Relaxed surfaces of La9O8C48 (R-3m)

Miller indices refer to the conventional cell with roughly a = 8.6 Å, c = 37.3 Å. A slab's termination, or an adsorbate's site, needn't be the most stable one. Unless it was free, the lattice is the bulk crystal's, which may come from another functional.

A (0001) slab (96 C, 18 La and 16 O atoms), relaxed in r2SCAN+rVV10:
130
Lattice="8.5459 0 0 0 14.802 0 0 0 27.9528" pbc="T T F"
La 0 14.615 8.054
C 1.425 4.946 9.94
C 2.849 4.944 9.945
C 5.697 4.944 9.945
C 7.121 4.946 9.94
C 0.712 6.176 9.927
C 3.564 6.176 9.92
C 4.982 6.176 9.92
C 7.834 6.176 9.927
C 1.426 7.406 9.916
C 2.849 7.406 9.915
C 5.697 7.406 9.915
C 7.12 7.406 9.916
C 0.714 8.637 9.917
C 3.563 8.637 9.912
C 4.983 8.637 9.912
C 7.832 8.637 9.917
C 1.423 9.867 9.939
C 2.851 9.869 9.933
C 5.695 9.869 9.933
C 7.123 9.867 9.939
C 3.561 11.103 9.941
C 4.984 11.103 9.941
C 2.861 0.006 9.981
C 5.685 0.006 9.981
C 3.565 1.242 9.972
C 4.981 1.242 9.972
C 1.432 2.488 9.965
C 2.851 2.481 9.969
C 5.695 2.481 9.969
C 7.113 2.488 9.965
C 0.715 3.714 9.958
C 3.562 3.713 9.958
C 4.984 3.713 9.958
C 7.831 3.714 9.958
C 0.716 11.098 9.971
C 7.83 11.098 9.971
C 1.425 12.326 9.991
C 2.853 12.333 9.983
C 5.693 12.333 9.983
C 7.121 12.326 9.991
C 3.564 13.57 9.987
C 4.982 13.57 9.987
C 1.434 0.008 10.135
C 7.112 0.008 10.135
C 0.72 1.251 10.084
C 7.826 1.251 10.084
C 0.722 13.559 10.217
C 7.824 13.559 10.217
La 2.092 3.652 12.526
La 6.454 3.652 12.526
La 4.273 7.402 12.535
La 0 7.469 12.526
La 2.12 11.109 12.526
La 6.426 11.109 12.526
La 0 0.163 12.613
La 4.273 14.764 12.557
O 4.273 5.041 13.037
O 0 5.114 13.047
O 2.174 8.641 13.049
O 6.372 8.641 13.049
O 2.254 1.209 13.097
O 6.292 1.209 13.097
O 0 12.118 13.111
O 4.273 12.271 13.09
O 0 7.618 14.842
O 2.254 3.725 14.856
O 6.292 3.725 14.856
O 4.273 7.465 14.862
O 2.174 11.095 14.904
O 6.372 11.095 14.904
O 0 14.622 14.905
O 4.273 14.695 14.915
La 0 4.771 15.339
La 2.092 1.282 15.427
La 6.454 1.282 15.427
La 4.273 4.972 15.395
La 2.12 8.627 15.427
La 6.426 8.627 15.427
La 0 12.267 15.427
La 4.273 12.334 15.418
C 0.722 6.177 17.736
C 7.824 6.177 17.736
C 1.434 4.926 17.818
C 7.112 4.926 17.818
C 0.72 3.683 17.869
C 7.826 3.683 17.869
C 0.715 1.22 17.995
C 3.562 1.221 17.995
C 4.984 1.221 17.995
C 7.831 1.22 17.995
C 1.432 2.446 17.988
C 7.113 2.446 17.988
C 2.851 2.453 17.984
C 5.695 2.453 17.984
C 3.565 3.692 17.981
C 4.981 3.692 17.981
C 2.861 4.928 17.971
C 5.685 4.928 17.971
C 3.564 6.166 17.966
C 4.982 6.166 17.966
C 1.425 7.41 17.962
C 2.853 7.403 17.97
C 5.693 7.403 17.97
C 7.121 7.41 17.962
C 0.716 8.638 17.982
C 3.561 8.633 18.012
C 4.984 8.633 18.012
C 7.83 8.638 17.982
C 1.423 9.869 18.014
C 2.851 9.867 18.02
C 5.695 9.867 18.02
C 7.123 9.869 18.014
C 0.714 11.099 18.036
C 3.563 11.099 18.041
C 4.983 11.099 18.041
C 7.832 11.099 18.036
C 1.426 12.33 18.037
C 2.849 12.33 18.038
C 5.697 12.33 18.038
C 7.12 12.33 18.037
C 0.712 13.56 18.026
C 3.564 13.56 18.033
C 4.982 13.56 18.033
C 7.834 13.56 18.026
C 1.425 14.79 18.013
C 2.849 14.792 18.008
C 5.697 14.792 18.008
C 7.121 14.79 18.013
La 0 5.121 19.899

A (0001) slab (48 C, 9 La and 8 O atoms), relaxed in r2SCAN+rVV10 with the first 12 atoms held:
65
Lattice="8.5459 0 0 -4.273 7.401 0 0 0 25.8383" pbc="T T F"
La 4.273 0.013 12.524
La 2.148 3.694 12.524
La 6.398 3.694 12.524
La 0 0 12.577
O 2.174 1.255 13.085
O 6.372 1.255 13.085
O 0 4.934 13.051
O 4.273 4.891 13.085
O 0 0 14.902
O 4.273 0.043 14.868
O 2.174 3.679 14.868
O 6.372 3.679 14.868
La 0 0 7.974
C 2.862 0.001 9.968
C 5.684 0.001 9.968
C 3.564 1.233 9.964
C 4.982 1.233 9.964
C 1.432 2.478 9.968
C 2.85 2.47 9.964
C 5.696 2.47 9.964
C 7.114 2.478 9.968
C -0.713 3.704 9.962
C 0.713 3.704 9.962
C 3.559 3.698 9.964
C 4.987 3.698 9.964
C -1.421 4.931 9.962
C 1.421 4.931 9.962
C 2.843 4.922 9.968
C 5.703 4.922 9.968
C -0.708 6.166 9.962
C 0.708 6.166 9.962
C 1.436 0.001 10.091
C 7.11 0.001 10.091
C 0.719 1.243 10.091
C 7.827 1.243 10.091
C 3.556 6.157 10.091
C 4.99 6.157 10.091
La 2.142 1.237 15.403
La 6.404 1.237 15.403
La 0 4.934 15.376
La 4.273 4.928 15.403
C 1.424 0.001 17.993
C 2.849 0.001 17.984
C 5.697 0.001 17.984
C 7.122 0.001 17.993
C -0.713 1.233 17.993
C 0.713 1.233 17.993
C 3.56 1.233 17.989
C 4.986 1.233 17.989
C -1.425 2.467 17.984
C 1.425 2.467 17.984
C 2.848 2.466 17.989
C 5.698 2.466 17.989
C -0.712 3.701 17.967
C 0.712 3.701 17.967
C 3.561 3.702 17.989
C 4.985 3.702 17.989
C -2.849 4.934 17.984
C -1.424 4.934 17.967
C 1.424 4.934 17.967
C 2.849 4.934 17.984
C -3.561 6.167 17.993
C -0.712 6.167 17.967
C 0.712 6.167 17.967
C 3.561 6.167 17.993

A (10-14) slab (192 C, 36 La and 32 O atoms), relaxed in r2SCAN+rVV10:
260
Lattice="15.7792 0 0 0 17.0919 0 0 0 27.1903" pbc="T T F"
La 0.925 0 7.989
La 10.872 2.138 8.345
La 10.872 14.954 8.345
C 13.095 0.716 8.449
La 10.855 6.421 8.365
La 10.855 10.671 8.365
C 13.095 16.376 8.449
C 13.102 3.576 8.504
C 13.1 4.986 8.513
C 13.083 7.838 8.528
C 13.083 9.254 8.528
C 13.1 12.106 8.513
C 13.102 13.516 8.504
C 2.644 1.418 8.931
C 2.614 2.782 8.901
C 2.738 5.753 8.947
C 2.683 7.004 8.94
C 2.683 10.088 8.94
C 2.738 11.339 8.947
C 2.614 14.31 8.901
C 2.644 15.674 8.931
C 14.154 1.414 9.122
C 14.176 2.869 9.13
C 14.174 5.689 9.143
C 14.164 7.139 9.148
C 14.164 9.953 9.148
C 14.174 11.403 9.143
C 14.176 14.223 9.13
C 14.154 15.678 9.122
O 10.605 0 9.416
O 10.601 4.29 9.436
O 10.601 12.801 9.436
O 10.592 8.546 9.479
C 3.623 3.505 9.606
C 3.637 4.926 9.617
C 3.637 12.166 9.617
C 3.623 13.587 9.606
C 3.64 0.715 9.672
C 3.558 7.836 9.652
C 3.558 9.255 9.652
C 3.64 16.377 9.672
O 8.947 2.133 9.859
O 8.918 6.427 9.871
O 8.918 10.665 9.871
O 8.947 14.959 9.859
C 15.011 0.726 10.048
C 15.054 3.559 10.013
C 15.051 4.992 10.02
C 15.047 7.83 10.026
C 15.047 9.262 10.026
C 15.051 12.1 10.02
C 15.054 13.533 10.013
C 15.011 16.366 10.048
C 4.604 1.415 10.418
C 4.609 2.832 10.377
C 4.574 5.688 10.388
C 4.526 7.114 10.424
C 4.526 9.978 10.424
C 4.574 11.404 10.388
C 4.609 14.26 10.377
C 4.604 15.677 10.418
La 8.633 0 10.633
La 8.622 4.272 10.639
La 8.622 12.819 10.639
La 8.61 8.546 10.675
La 12.43 0 10.975
C 15.769 1.426 11.037
C 0.015 2.854 11.028
La 12.398 4.264 11.008
C 0.027 5.7 11.018
C 0.022 7.124 11.016
La 12.407 8.546 11.02
C 0.022 9.968 11.016
C 0.027 11.392 11.018
La 12.398 12.828 11.008
C 0.015 14.238 11.028
C 15.769 15.666 11.037
C 5.586 3.554 11.148
C 5.586 13.538 11.148
C 5.559 4.988 11.169
C 5.559 12.104 11.169
C 5.511 0.704 11.263
C 5.42 7.838 11.286
C 5.42 9.254 11.286
C 5.511 16.388 11.263
C 0.733 0.713 12.033
C 0.725 3.563 12.023
C 0.741 4.989 12.018
C 0.779 7.835 12.002
C 0.779 9.257 12.002
C 0.741 12.103 12.018
C 0.725 13.529 12.023
C 0.733 16.379 12.033
O 12.566 2.139 12.146
C 6.412 2.839 12.092
C 6.355 5.711 12.124
C 6.355 11.381 12.124
C 6.412 14.253 12.092
O 12.566 14.953 12.146
C 6.341 1.421 12.173
O 12.562 6.406 12.153
C 6.265 7.127 12.197
C 6.265 9.965 12.197
O 12.562 10.686 12.153
C 6.341 15.671 12.173
O 10.403 0 12.399
O 10.424 4.276 12.427
O 10.424 12.815 12.427
O 10.387 8.546 12.45
C 1.447 1.424 13.022
C 1.44 2.847 13.048
C 1.465 5.703 13.031
C 1.494 7.125 13.005
C 1.494 9.967 13.005
C 1.465 11.389 13.031
C 1.44 14.245 13.048
C 1.447 15.668 13.022
C 7.195 3.556 13.073
C 7.169 4.997 13.085
C 7.169 12.095 13.085
C 7.195 13.536 13.073
C 7.084 0.705 13.155
C 7.019 7.841 13.182
C 7.019 9.251 13.182
C 7.084 16.387 13.155
La 10.566 2.126 13.519
La 10.558 6.398 13.538
La 10.558 10.694 13.538
La 10.566 14.966 13.519
La 4.628 4.166 13.595
La 4.628 12.926 13.595
La 14.47 2.126 13.671
La 14.478 6.398 13.652
La 14.478 10.694 13.652
La 14.47 14.966 13.671
C 2.173 0.705 14.036
C 2.238 7.841 14.009
C 2.238 9.251 14.009
C 2.173 16.387 14.036
C 7.817 2.847 14.142
C 2.062 3.556 14.117
C 2.088 4.997 14.105
C 2.088 12.095 14.105
C 2.062 13.536 14.117
C 7.817 14.245 14.142
C 7.809 1.424 14.168
C 7.792 5.703 14.159
C 7.763 7.125 14.186
C 7.763 9.967 14.186
C 7.792 11.389 14.159
C 7.809 15.668 14.168
O 14.649 8.546 14.74
O 14.633 0 14.791
O 14.612 4.276 14.763
O 14.612 12.815 14.763
C 2.916 1.421 15.017
O 12.47 2.139 15.044
O 12.474 6.406 15.037
C 2.992 7.127 14.993
C 2.992 9.965 14.993
O 12.474 10.686 15.037
O 12.47 14.953 15.044
C 2.916 15.671 15.017
C 2.845 2.839 15.099
C 2.902 5.711 15.066
C 2.902 11.381 15.066
C 2.845 14.253 15.099
C 8.524 0.713 15.158
C 8.532 3.563 15.168
C 8.516 4.989 15.172
C 8.478 7.835 15.188
C 8.478 9.257 15.188
C 8.516 12.103 15.172
C 8.532 13.529 15.168
C 8.524 16.379 15.158
C 3.746 0.704 15.927
C 3.837 7.838 15.904
C 3.837 9.254 15.904
C 3.746 16.388 15.927
C 3.671 3.554 16.043
C 3.698 4.988 16.021
C 3.698 12.104 16.021
C 3.671 13.538 16.043
La 12.606 0 16.215
C 9.267 1.426 16.153
C 9.242 2.854 16.162
La 12.638 4.264 16.183
C 9.23 5.7 16.172
C 9.235 7.124 16.174
La 12.629 8.546 16.17
C 9.235 9.968 16.174
C 9.23 11.392 16.172
La 12.638 12.828 16.183
C 9.242 14.238 16.162
C 9.267 15.666 16.153
La 0.647 8.546 16.515
La 0.623 0 16.557
La 0.635 4.272 16.552
La 0.635 12.819 16.552
C 4.653 1.415 16.773
C 4.648 2.832 16.813
C 4.683 5.688 16.802
C 4.731 7.114 16.766
C 4.731 9.978 16.766
C 4.683 11.404 16.802
C 4.648 14.26 16.813
C 4.653 15.677 16.773
C 10.025 0.726 17.143
C 10.025 16.366 17.143
C 9.982 3.559 17.177
C 9.985 4.992 17.17
C 9.989 7.83 17.164
C 9.989 9.262 17.164
C 9.985 12.1 17.17
C 9.982 13.533 17.177
O 0.31 2.133 17.331
O 0.339 6.427 17.319
O 0.339 10.665 17.319
O 0.31 14.959 17.331
C 5.617 0.715 17.519
C 5.699 7.836 17.539
C 5.699 9.255 17.539
C 5.617 16.377 17.519
C 5.634 3.505 17.584
C 5.62 4.926 17.573
C 5.62 12.166 17.573
C 5.634 13.587 17.584
O 14.444 8.546 17.712
O 14.431 0 17.774
O 14.435 4.29 17.755
O 14.435 12.801 17.755
C 10.862 5.689 18.048
C 10.872 7.139 18.042
C 10.872 9.953 18.042
C 10.862 11.403 18.048
C 10.882 1.414 18.069
C 10.86 2.869 18.06
C 10.86 14.223 18.06
C 10.882 15.678 18.069
C 6.519 5.753 18.244
C 6.519 11.339 18.244
C 6.613 1.418 18.259
C 6.642 2.782 18.289
C 6.574 7.004 18.251
C 6.574 10.088 18.251
C 6.642 14.31 18.289
C 6.613 15.674 18.259
C 11.941 0.716 18.741
C 11.934 3.576 18.686
C 11.936 4.986 18.677
C 11.953 7.838 18.663
C 11.953 9.254 18.663
C 11.936 12.106 18.677
C 11.934 13.516 18.686
C 11.941 16.376 18.741
La 14.164 2.138 18.845
La 14.181 6.421 18.825
La 14.181 10.671 18.825
La 14.164 14.954 18.845
La 8.332 0 19.201

A (11-26) slab (144 C, 27 La and 24 O atoms), relaxed in r2SCAN+rVV10 with the first 77 atoms held:
195
Lattice="14.802 0 0 4.934 14.988 0 0 0 27.8084" pbc="T T F"
C 3.69 8.648 12.01
C 6.179 8.647 12.012
C 8.637 8.783 12.109
C 11.103 8.78 12.114
C 13.569 8.782 12.116
C 16.033 8.785 12.112
C 6.166 13.887 12.184
C 8.633 13.884 12.189
C 16.038 13.882 12.186
C 18.502 13.884 12.182
C 11.09 14.02 12.286
C 13.579 14.019 12.288
O 11.08 4.593 12.627
O 3.679 4.551 12.688
C 4.935 13.506 12.78
C 7.404 13.48 12.771
C 9.86 13.499 12.79
C 14.809 13.498 12.791
C 17.266 13.477 12.768
C 12.336 13.61 12.878
La 8.641 5.039 12.968
La 16.042 5.026 12.986
La 14.815 1.428 13.076
La 7.401 1.472 13.106
C 3.69 7.827 13.192
C 6.179 7.829 13.19
C 8.637 7.968 13.284
C 11.103 7.971 13.279
C 13.569 7.974 13.281
C 16.033 7.971 13.285
O 4.891 1.889 13.396
O 12.335 1.861 13.377
C 4.933 7.418 13.782
C 12.334 7.546 13.844
C 7.409 7.539 13.854
C 17.262 7.538 13.855
C 9.865 7.563 13.866
C 14.805 7.567 13.867
La 4.934 10.115 13.904
C 9.865 12.663 13.941
C 14.805 12.667 13.942
C 7.408 12.692 13.953
C 12.336 12.684 13.964
C 17.261 12.691 13.954
C 4.935 12.812 14.027
O 7.401 3.381 14.432
O 14.845 3.354 14.413
C 8.637 12.259 14.524
C 11.101 12.257 14.527
C 13.567 12.26 14.529
C 16.034 12.263 14.525
C 6.178 12.403 14.616
C 18.491 12.402 14.618
La 4.921 3.814 14.732
La 12.335 3.771 14.702
La 3.694 0.216 14.822
La 11.095 0.204 14.841
C 12.334 6.621 14.931
C 4.933 6.724 15.029
C 9.861 6.732 15.017
C 14.81 6.731 15.019
C 2.464 6.751 15.037
C 7.404 6.753 15.04
O 1.255 0.692 15.12
O 8.656 0.649 15.182
C 11.091 6.212 15.52
C 13.58 6.21 15.522
C 3.702 6.343 15.624
C 6.168 6.346 15.626
C 8.632 6.349 15.623
C 16.038 6.346 15.62
C 8.637 11.445 15.696
C 11.101 11.448 15.692
C 16.034 11.448 15.699
C 13.567 11.451 15.695
C 6.178 11.582 15.799
C 18.491 11.584 15.797
La 10.865 4.251 8.221
O 8.791 5.105 8.286
C 6.181 1.554 8.823
C 3.701 1.618 8.884
C 8.651 1.634 8.88
C 11.101 1.706 8.928
C 1.236 1.671 8.97
C 13.584 1.714 9.006
C 2.465 1.039 9.315
C 4.932 1.013 9.269
C 7.408 1.027 9.306
C 9.871 1.085 9.332
La 12.253 12.583 9.277
C 12.34 1.13 9.368
C 14.811 1.08 9.397
La 7.299 3.72 9.411
La 8.795 7.199 9.394
C 6.216 9.398 9.389
O 10.877 6.384 9.495
C 8.677 9.857 9.464
La 14.808 3.731 9.671
C 3.757 10.268 9.771
C 11.072 10.613 9.904
O 12.349 4.139 10.048
C 4.947 9.635 10.041
C 16.061 10.71 10.017
C 7.435 9.578 10.113
C 13.573 10.826 10.124
C 9.858 9.958 10.285
C 2.464 0.028 10.362
C 4.933 0.058 10.379
C 9.873 0.093 10.405
C 12.337 0.096 10.402
C 14.804 0.062 10.413
O 5.189 4.144 10.4
C 17.279 10.074 10.358
C 7.411 0.137 10.459
C 12.325 10.227 10.529
C 14.82 10.283 10.563
O 7.525 5.806 11.018
C 6.169 14.621 10.967
C 8.631 14.64 10.966
C 18.499 14.646 10.979
C 11.093 14.735 11.043
C 13.581 14.735 11.044
C 16.041 14.664 10.98
La 12.339 6.126 11.226
La 3.695 2.622 11.281
O 14.604 5.471 11.322
La 5.114 6.081 11.315
La 11.077 2.567 11.415
C 4.941 8.976 11.369
C 7.412 9.131 11.493
C 17.257 9.134 11.482
C 9.867 9.187 11.517
C 12.334 9.226 11.568
C 14.806 9.255 11.583
O 1.237 2.972 11.769
O 8.653 2.993 11.844
O 11.083 2.249 15.964
O 3.697 2.271 16.039
C 9.864 10.976 16.225
C 12.336 11.004 16.24
C 14.803 11.043 16.291
C 7.413 11.096 16.326
C 17.258 11.1 16.315
La 8.659 2.675 16.394
C 4.927 11.254 16.44
La 1.239 2.62 16.528
La 4.754 14.15 16.493
O 10.066 14.759 16.486
La 12.331 14.104 16.583
C 11.09 5.495 16.764
C 13.577 5.496 16.766
C 3.699 5.609 16.842
C 6.171 5.584 16.829
C 8.629 5.566 16.828
C 16.039 5.591 16.842
O 17.145 14.425 16.79
C 9.85 9.948 17.246
C 12.325 5.106 17.349
C 12.345 10.003 17.28
O 14.547 1.098 17.409
C 7.399 5.147 17.406
C 9.863 5.15 17.403
C 2.47 5.214 17.447
C 4.932 5.18 17.395
C 14.803 5.185 17.429
C 7.391 10.157 17.45
C 14.812 10.272 17.523
C 11.097 9.404 17.685
C 17.235 10.652 17.695
O 7.387 1.103 17.761
C 8.609 9.52 17.791
C 4.921 10.595 17.767
C 13.598 9.618 17.905
C 6.111 9.962 18.037
La 4.928 1.511 18.137
C 15.993 10.373 18.344
O 13.793 13.846 18.314
La 12.437 1.522 18.397
C 7.396 4.112 18.44
C 4.925 4.162 18.411
C 3.652 10.833 18.419
La 15.875 13.031 18.415
C 2.469 4.203 18.493
C 9.865 4.157 18.476
C 12.328 4.215 18.502
C 14.804 4.229 18.539
La 12.417 7.647 18.531
C 6.152 3.528 18.802
C 3.698 3.572 18.839
C 8.635 3.536 18.88
C 1.233 3.625 18.924
C 11.085 3.608 18.928
C 13.555 3.688 18.986
O 10.945 0.137 19.523
La 8.871 0.991 19.588

A (01-15) slab (96 C, 18 La and 16 O atoms), relaxed in r2SCAN+rVV10 with the first 46 atoms held:
130
Lattice="8.5459 0 0 4.273 17.4287 0 0 0 25.989" pbc="T T F"
C 3.564 2.369 11.18
C 4.982 2.369 11.18
C 0.72 2.495 11.29
C 7.826 2.495 11.29
La 2.148 5.938 11.271
La 6.398 5.938 11.271
C 3.559 13.314 11.671
C 4.987 13.314 11.671
C 7.831 13.315 11.665
C 9.261 13.315 11.665
C 2.857 1.516 12.069
C 5.689 1.516 12.069
C 1.437 1.616 12.168
C 7.109 1.616 12.168
La 8.546 8.83 12.413
La 4.273 8.858 12.46
C 5.696 12.445 12.539
C 7.118 12.427 12.514
C 9.974 12.427 12.514
C 11.396 12.445 12.539
C 3.564 0.621 12.919
C 4.982 0.621 12.919
O 2.174 7.583 12.94
O 6.372 7.583 12.94
C 0.717 0.733 13.049
C 7.829 0.733 13.049
C 7.829 11.457 13.283
C 9.263 11.457 13.283
O 2.174 4.608 13.391
O 6.372 4.608 13.391
C 3.564 11.57 13.412
C 4.982 11.57 13.412
C 5.701 17.192 13.818
C 7.123 17.175 13.793
C 9.969 17.175 13.793
C 11.391 17.192 13.818
La 4.273 3.333 13.872
La 8.546 3.361 13.918
C 7.109 10.575 14.163
C 9.983 10.575 14.163
C 2.857 10.675 14.263
C 5.689 10.675 14.263
C 4.988 16.305 14.666
C 7.832 16.305 14.66
C 9.26 16.305 14.66
C 12.104 16.305 14.666
C 7.923 16.356 7.922
C 9.169 16.356 7.922
C 3.582 6.152 8.101
C 4.964 6.152 8.101
C 4.951 16.603 8.052
C 12.141 16.603 8.052
C 2.825 5.073 8.636
C 5.721 5.073 8.636
La 8.546 7.623 8.57
La 4.273 8.397 8.628
C 1.405 5.195 8.727
C 7.14 5.195 8.727
C 5.685 15.594 8.728
C 7.098 15.588 8.745
C 9.994 15.588 8.745
C 11.407 15.594 8.728
O 6.608 9.152 8.783
O 10.484 9.152 8.783
C 3.554 4.062 9.366
C 4.992 4.062 9.366
C 7.813 4.196 9.461
C 9.279 4.196 9.461
C 4.991 14.803 9.691
C 7.833 14.813 9.698
C 9.259 14.813 9.698
C 12.101 14.803 9.691
La 6.487 10.987 10.009
La 10.604 10.987 10.009
La 8.546 0.196 10.136
C 2.848 3.225 10.272
C 5.697 3.225 10.272
C 1.428 3.272 10.305
C 7.118 3.272 10.305
O 4.273 10.187 10.451
O 8.546 10.268 10.58
C 5.698 14.065 10.69
C 7.123 14.065 10.69
C 9.968 14.065 10.69
C 11.393 14.065 10.69
O 8.546 7.038 10.898
O 4.273 7.095 10.963
La 2.153 6.302 14.967
La 6.393 6.302 14.967
C 7.819 9.707 15.059
C 9.273 9.707 15.059
C 3.566 9.817 15.169
C 4.98 9.817 15.169
O 4.273 5.186 15.315
O 8.546 5.226 15.314
C 5.694 15.325 15.423
C 7.122 15.334 15.432
C 9.97 15.334 15.432
C 11.398 15.325 15.423
O 4.273 2.167 15.916
O 8.546 2.205 16.001
C 7.117 8.907 16.041
C 9.975 8.907 16.041
C 2.855 8.945 16.079
C 5.691 8.945 16.079
C 3.56 14.293 16.102
C 4.986 14.293 16.102
C 7.827 14.301 16.102
C 9.265 14.301 16.102
La 2.134 1.501 16.467
La 6.411 1.501 16.467
C 5.781 13.235 16.725
C 7.169 13.219 16.725
C 9.923 13.219 16.725
C 11.311 13.235 16.725
C 3.555 8.017 16.918
C 4.991 8.017 16.918
C 7.822 7.997 16.912
C 9.27 7.997 16.912
La 8.546 11.214 17.176
C 3.654 12.272 17.269
C 4.892 12.272 17.269
C 2.844 6.91 17.518
C 5.702 6.91 17.518
C 7.098 6.913 17.53
C 9.994 6.913 17.53
O 2.141 3.444 17.552
O 6.405 3.444 17.552
La 4.273 4.6 17.597
La 8.546 4.587 17.592
